Relaxed structures: P21/c As2S3(010) on R3m InGaZnO4(11-20)

3 cells of As2S3(010) on 3 of InGaZnO4(11-20), with [101] along [4-40-1]; the film is strained by +0.6% and +0.0% in the plane and +0.2% along its normal. The learned potential PET-MAD placed the film on the substrate, for up to three pairs of terminations. DFT then relaxed up to 6 Å on each side of the interface, with the rest of the substrate held and the rest of the film rigid, and the same atoms of each slab alone.

The interface (48 As, 33 Ga, 33 In, 132 O, 72 S and 33 Zn atoms), relaxed in r2SCAN+rVV10:
351
Lattice="7.6439 8.5737 0 -9.5549 8.5737 0 0 0 50.4" pbc="T T F"
O -1.844 4.18 7.082
O -7.63 7.833 7.112
O -1.897 7.833 7.112
O 3.836 7.833 7.112
O -5.666 12.754 7.082
O 0.067 12.754 7.082
O 0.313 2.14 7.192
O -3.95 5.733 7.225
O 1.783 5.733 7.225
O -3.509 10.713 7.192
O 2.224 10.713 7.192
O -2.039 14.306 7.225
In -3.798 3.436 7.34
In 1.935 3.436 7.34
In -1.887 12.01 7.34
Ga -2.104 6.018 7.354
Ga 3.629 6.018 7.354
Ga -0.193 14.592 7.354
Zn -9.189 8.854 7.451
Zn -3.456 8.854 7.451
Zn 2.277 8.854 7.451
O -4.706 8.067 8.721
O 1.027 8.067 8.721
O 6.76 8.067 8.721
Zn -6.638 8.566 8.734
Zn -0.905 8.566 8.734
Zn 4.828 8.566 8.734
In -0.932 3.05 8.753
Ga -4.809 6.088 8.834
Ga 0.924 6.088 8.834
O -6.641 10.573 8.753
O -0.909 10.573 8.753
O 4.824 10.573 8.753
In -4.754 11.623 8.753
In 0.979 11.623 8.753
Ga -2.898 14.662 8.834
O -6.696 6.097 8.897
O -0.962 6.097 8.897
O 4.77 6.097 8.897
O 0.88 4.138 9.066
O -2.942 12.712 9.066
O 2.791 12.712 9.066
O -7.597 8.072 10.446
O -1.864 8.072 10.446
O 3.869 8.072 10.446
O -0.022 1.94 10.483
In 1.912 2.963 10.509
O -1.945 4.095 10.476
Ga -1.917 6.053 10.514
Ga 3.816 6.053 10.514
O -3.817 6.177 10.491
O 1.916 6.177 10.491
Zn -3.801 8.552 10.503
Zn 1.932 8.552 10.503
O -3.844 10.513 10.483
O 1.889 10.513 10.483
In -1.91 11.536 10.509
In 3.823 11.536 10.509
O -5.767 12.669 10.476
O -0.034 12.669 10.476
Ga -0.006 14.627 10.514
O -1.906 14.751 10.491
Zn -1.89 17.125 10.503
In -0.956 3.033 12.139
O 0.955 4.107 12.139
O -6.688 6.074 12.139
Ga -4.777 6.055 12.139
O -0.956 6.074 12.139
Ga 0.955 6.055 12.139
O 4.777 6.074 12.139
O -4.777 8.024 12.139
O 0.955 8.024 12.139
O 6.688 8.024 12.139
Zn -6.688 8.58 12.139
Zn -0.956 8.58 12.139
Zn 4.777 8.58 12.139
O -6.688 10.547 12.139
O -0.956 10.547 12.139
O 4.777 10.547 12.139
In -4.777 11.607 12.139
In 0.955 11.607 12.139
O -2.867 12.68 12.139
O 2.866 12.68 12.139
Ga -2.867 14.629 12.139
Zn 0 0.006 13.794
O 0 1.974 13.794
In 1.911 3.033 13.794
O -1.911 4.107 13.794
O -3.822 6.074 13.794
Ga -1.911 6.055 13.794
O 1.911 6.074 13.794
Ga 3.822 6.055 13.794
O -7.644 8.024 13.794
O -1.911 8.024 13.794
O 3.822 8.024 13.794
Zn -3.822 8.58 13.794
Zn 1.911 8.58 13.794
O -3.822 10.547 13.794
O 1.911 10.547 13.794
In -1.911 11.607 13.794
In 3.822 11.607 13.794
O -5.733 12.68 13.794
O 0 12.68 13.794
O -1.911 14.647 13.794
Ga 0 14.629 13.794
In -0.956 3.033 15.449
O 0.955 4.107 15.449
O -6.688 6.074 15.449
Ga -4.777 6.055 15.449
O -0.956 6.074 15.449
Ga 0.955 6.055 15.449
O 4.777 6.074 15.449
O -4.777 8.024 15.449
O 0.955 8.024 15.449
O 6.688 8.024 15.449
Zn -6.688 8.58 15.449
Zn -0.956 8.58 15.449
Zn 4.777 8.58 15.449
O -6.688 10.547 15.449
O -0.956 10.547 15.449
O 4.777 10.547 15.449
In -4.777 11.607 15.449
In 0.955 11.607 15.449
O -2.867 12.68 15.449
O 2.866 12.68 15.449
Ga -2.867 14.629 15.449
Zn 0 0.006 17.104
O 0 1.974 17.104
In 1.911 3.033 17.104
O -1.911 4.107 17.104
O -3.822 6.074 17.104
Ga -1.911 6.055 17.104
O 1.911 6.074 17.104
Ga 3.822 6.055 17.104
O -7.644 8.024 17.104
O -1.911 8.024 17.104
O 3.822 8.024 17.104
Zn -3.822 8.58 17.104
Zn 1.911 8.58 17.104
O -3.822 10.547 17.104
O 1.911 10.547 17.104
In -1.911 11.607 17.104
In 3.822 11.607 17.104
O -5.733 12.68 17.104
O 0 12.68 17.104
O -1.911 14.647 17.104
Ga 0 14.629 17.104
In -0.956 3.033 18.759
O 0.955 4.107 18.759
O -6.688 6.074 18.759
Ga -4.777 6.055 18.759
O -0.956 6.074 18.759
Ga 0.955 6.055 18.759
O 4.777 6.074 18.759
O -4.777 8.024 18.759
O 0.955 8.024 18.759
O 6.688 8.024 18.759
Zn -6.688 8.58 18.759
Zn -0.956 8.58 18.759
Zn 4.777 8.58 18.759
O -6.688 10.547 18.759
O -0.956 10.547 18.759
O 4.777 10.547 18.759
In -4.777 11.607 18.759
In 0.955 11.607 18.759
O -2.867 12.68 18.759
O 2.866 12.68 18.759
Ga -2.867 14.629 18.759
Zn 0.011 0.031 20.385
O 0.028 1.989 20.376
In 1.944 3.043 20.389
O -1.921 4.087 20.405
Ga -1.91 6.042 20.384
O -3.828 6.057 20.414
O 1.948 6.068 20.378
Ga 3.845 6.05 20.448
O -7.65 8.008 20.417
O -1.916 8.017 20.399
Zn -3.803 8.568 20.405
Zn 1.933 8.585 20.374
O -3.801 10.534 20.38
O 1.915 10.542 20.4
In -1.917 11.616 20.402
In 3.821 11.605 20.396
O -0.009 12.68 20.412
O -1.93 14.643 20.412
Ga -0.022 14.616 20.406
O 3.851 8.03 20.461
O -5.683 12.673 20.465
O -0.859 6.055 21.941
Ga 1.014 6.055 22.036
O 0.976 8.084 22.018
O 6.611 8.057 21.974
Zn -6.614 8.465 22.047
O -6.636 10.41 21.978
O 2.764 12.65 21.999
In -0.899 3.007 22.061
O 1.046 4.09 22.079
Ga -4.784 6.038 22.083
O -6.709 6.156 22.079
O -4.7 7.982 22.117
Zn -0.942 8.536 22.07
Zn 4.775 8.677 22.087
O -0.949 10.519 22.053
O 4.743 10.636 22.136
In -4.729 11.484 22.103
In 0.929 11.558 22.057
O -2.883 12.732 22.079
Ga -2.903 14.663 22.075
O 4.72 6.131 22.193
O 0.143 1.767 23.473
O -3.593 10.466 23.549
In 1.929 2.832 23.574
In -3.702 3.419 23.649
O -1.713 4.146 23.634
Ga -1.927 5.993 23.562
O 2.042 6.299 23.573
Zn -3.584 8.59 23.632
In -1.905 11.631 23.646
O -0.057 12.669 23.619
O -1.888 14.926 23.636
Ga 3.713 5.629 23.7
O -3.824 5.763 23.664
O -1.841 7.83 23.671
Zn 1.978 8.343 23.665
O -5.801 12.404 23.712
Ga -0.08 14.516 23.703
Zn -1.991 17.009 23.672
O 1.877 10.503 23.76
O -7.363 7.925 23.947
O 4.026 8.43 23.992
As 1.355 10.93 25.458
As 4.28 8.568 25.737
S 4.471 6.204 25.848
As -7.193 8.294 25.768
S -4.785 8.287 25.81
As -0.799 2.593 25.89
S 1.167 8.702 25.898
S 1.431 2.889 26.038
S 6.672 8.822 25.987
S -1.947 5.99 26.144
S 3.533 11.509 26.066
S -2.241 12.12 26.134
S 0.209 14.622 26.235
As -4.192 5.832 26.347
As -2.258 14.338 26.318
S 1.105 5.803 27.372
S -1.937 8.971 27.366
S -5.159 11.629 27.373
As 4.385 5.225 28.045
S -1.084 3.089 28.143
As -4.093 8.646 28.074
As -0.962 5.345 28.171
As 1.303 8.009 28.243
As -7.254 11.078 28.31
As -1.642 11.026 28.389
S -4.217 6.417 28.548
S -7.129 8.963 28.457
S -2.988 14.296 28.523
S 0.451 11.157 28.553
S 3.376 8.126 28.725
S 0.697 5.827 30.828
S -2.488 8.684 30.828
S -5.673 11.542 30.828
S 4.926 10.562 31.003
S 1.742 13.42 31.003
S -1.443 16.278 31.003
As 2.861 6.011 31.561
As -0.324 8.869 31.561
As -3.509 11.727 31.561
As 5.007 8.397 31.682
As 1.822 11.255 31.682
As -1.363 14.113 31.682
S 0.72 2.321 31.829
S -2.465 5.179 31.829
S -5.65 8.037 31.829
S 2.958 8.033 32.657
S -0.227 10.891 32.657
S -3.412 13.749 32.657
As -0.415 5.545 32.801
As -3.6 8.403 32.801
As -6.785 11.261 32.801
As -2.552 3.155 32.921
As -5.737 6.013 32.921
As -8.922 8.871 32.921
S 2.683 4.851 33.485
S -0.502 7.709 33.485
S -3.687 10.567 33.485
S 6.114 8.682 33.656
S 2.929 11.54 33.656
S -0.256 14.398 33.656
S 0.703 2.789 35.644
S -2.482 5.647 35.644
S -5.667 8.505 35.644
S 4.127 6.628 35.817
S 0.942 9.486 35.817
S -2.243 12.344 35.817
As -1.462 2.606 36.38
As -4.646 5.464 36.38
As -7.832 8.322 36.38
As 4.04 8.793 36.492
As 0.855 11.651 36.492
As -2.33 14.509 36.492
S 0.683 6.298 36.641
S -2.502 9.155 36.641
S -5.687 12.013 36.641
S 6.087 9.155 37.472
S 2.902 12.012 37.472
S -0.283 14.87 37.472
As 1.817 3.072 37.614
As -1.368 5.93 37.614
As -4.553 8.788 37.614
As 3.961 5.46 37.738
As 0.776 8.318 37.738
As -2.409 11.176 37.738
S -1.285 3.768 38.303
S -4.47 6.626 38.303
S -7.654 9.484 38.303
S 2.939 8.508 38.471
S -0.246 11.366 38.471
S -3.431 14.224 38.471
S 0.802 5.749 40.531
S -2.383 8.607 40.531
S -5.568 11.464 40.531
S 5.054 10.52 40.656
S 1.869 13.378 40.656
S -1.316 16.236 40.656
As 2.985 5.939 41.237
As -0.2 8.797 41.237
As -3.385 11.655 41.237
As 5.136 8.337 41.292
As 1.951 11.194 41.292
As -1.234 14.052 41.292
S 0.842 2.264 41.567
S -2.343 5.121 41.567
S -5.528 7.979 41.567
S 3.084 7.972 42.269
S -0.101 10.83 42.269
S -3.286 13.688 42.269
As -0.283 5.478 42.504
As -3.468 8.336 42.504
As -6.653 11.194 42.504
As -2.452 3.059 42.606
As -5.637 5.917 42.606
As -8.822 8.775 42.606
S 2.837 4.798 43.182
S -0.348 7.656 43.182
S -3.533 10.514 43.182
S 6.202 8.59 43.271
S 3.017 11.447 43.271
S -0.167 14.305 43.271

The strained slab of P21/c As2S3(010) alone (48 As and 72 S atoms), relaxed in r2SCAN+rVV10:
120
Lattice="7.6439 8.5737 0 -9.5549 8.5737 0 0 0 30.72" pbc="T T F"
S 0.413 3.108 6.737
S -2.772 5.966 6.737
S -5.957 8.824 6.737
S 3.767 6.891 6.843
S 0.582 9.75 6.844
S -2.603 12.607 6.844
As -1.748 2.908 7.412
As -4.933 5.766 7.413
As -8.118 8.624 7.413
As 3.723 9.064 7.524
As 0.539 11.922 7.524
As -2.647 14.78 7.524
S 0.354 6.572 7.735
S -2.83 9.43 7.735
S -6.015 12.288 7.735
S 5.773 9.43 8.475
S 2.588 12.288 8.476
S -0.597 15.146 8.475
As 1.493 3.354 8.716
As -1.693 6.212 8.716
As -4.878 9.069 8.716
As 3.636 5.741 8.783
As 0.45 8.598 8.783
As -2.734 11.457 8.784
S -1.622 4.038 9.358
S -4.807 6.895 9.359
S -7.992 9.754 9.358
S 2.621 8.817 9.493
S -0.563 11.675 9.493
S -3.748 14.533 9.493
S 0.49 6.044 11.543
S -2.695 8.902 11.543
S -5.88 11.76 11.543
S 4.719 10.779 11.718
S 1.534 13.637 11.718
S -1.651 16.495 11.718
As 2.654 6.228 12.277
As -0.531 9.086 12.277
As -3.716 11.944 12.277
As 4.799 8.614 12.398
As 1.614 11.472 12.398
As -1.571 14.33 12.398
S 0.512 2.538 12.544
S -2.673 5.396 12.544
S -5.858 8.254 12.544
S 2.75 8.25 13.373
S -0.434 11.108 13.373
S -3.619 13.966 13.373
As 2.562 2.904 13.516
As -0.622 5.762 13.516
As -3.807 8.62 13.516
As 0.425 0.514 13.637
As -2.76 3.372 13.637
As -5.945 6.23 13.637
S 2.475 5.069 14.201
S -0.71 7.927 14.201
S -3.895 10.784 14.201
S 5.906 8.899 14.372
S 2.721 11.757 14.372
S -0.464 14.615 14.372
S 0.495 3.007 16.36
S -2.69 5.864 16.36
S -5.875 8.722 16.36
S 3.919 6.846 16.533
S 0.734 9.704 16.533
S -2.451 12.562 16.533
As -1.669 2.824 17.095
As -4.854 5.681 17.095
As -8.039 8.539 17.095
As 3.832 9.01 17.207
As 0.647 11.868 17.207
As -2.538 14.726 17.207
S 0.475 6.515 17.357
S -2.71 9.373 17.357
S -5.895 12.231 17.357
S 5.879 9.372 18.188
S 2.694 12.23 18.188
S -0.491 15.088 18.188
As 1.61 3.29 18.33
As -1.575 6.148 18.33
As -4.76 9.005 18.33
As 3.754 5.677 18.453
As 0.569 8.535 18.453
As -2.616 11.393 18.453
S -1.492 3.986 19.019
S -4.677 6.844 19.019
S -7.862 9.701 19.019
S 2.731 8.725 19.186
S -0.454 11.583 19.186
S -3.639 14.441 19.186
S 0.594 5.966 21.247
S -2.591 8.824 21.247
S -5.776 11.682 21.247
S 4.847 10.738 21.371
S 1.662 13.596 21.371
S -1.523 16.453 21.371
As 2.778 6.157 21.952
As 4.928 8.554 22.008
As -0.407 9.015 21.952
As 1.743 11.412 22.008
As -3.592 11.873 21.952
As -1.442 14.27 22.008
S 0.634 2.481 22.282
S -2.551 5.339 22.282
S -5.736 8.197 22.282
S 2.876 8.189 22.985
S -0.309 11.047 22.985
S -3.494 13.905 22.985
As -0.491 5.695 23.22
As -3.676 8.553 23.22
As -6.861 11.411 23.22
As -2.66 3.277 23.321
As -5.845 6.135 23.321
As -9.029 8.992 23.321
S 2.629 5.016 23.898
S -0.556 7.873 23.898
S -3.741 10.731 23.898
S 5.995 8.807 23.986
S 2.81 11.665 23.986
S -0.375 14.523 23.986
